Relaxed structures from a DFT study of gaseous TeH(SMe); name: hydrido(methanethiolato)tellurium

They can include metastable forms and fragments. An ion may have rearranged or come apart. Learned potentials proposed many of the starting structures.

The neutral form of TeH(SMe) (1 C, 4 H, 1 S and 1 Te atoms, singlet), relaxed in ωB97X-D3(BJ):
7
pbc="F F F"
Te 0.556 1.266 1.786
H -0.625 0.464 2.628
C 0.065 -0.478 -0.92
S -0.487 1.137 -0.315
H -0.325 -1.28 -0.294
H 1.152 -0.528 -0.955
H -0.335 -0.583 -1.93

The cation of TeH(SMe) (1 C, 4 H, 1 S and 1 Te atoms, charge +1, doublet), relaxed in ωB97X-D3(BJ):
7
pbc="F F F"
Te -1.386 0.985 1.227
H -2.037 0.109 2.469
C 0.751 -0.144 -0.858
S -0.134 -0.821 0.569
H 0.049 0.153 -1.636
H 1.389 0.684 -0.553
H 1.369 -0.966 -1.219

The anion of TeH(SMe) (1 C, 4 H, 1 S and 1 Te atoms, charge -1, doublet), relaxed in ωB97X-D3(BJ):
7
pbc="F F F"
Te 0.255 0.693 2.398
H -1.224 -0.044 2.393
C 0.235 -0.247 -1.001
S -0.334 1.355 -0.375
H -0.394 -1.062 -0.633
H 1.262 -0.446 -0.686
H 0.199 -0.249 -2.096
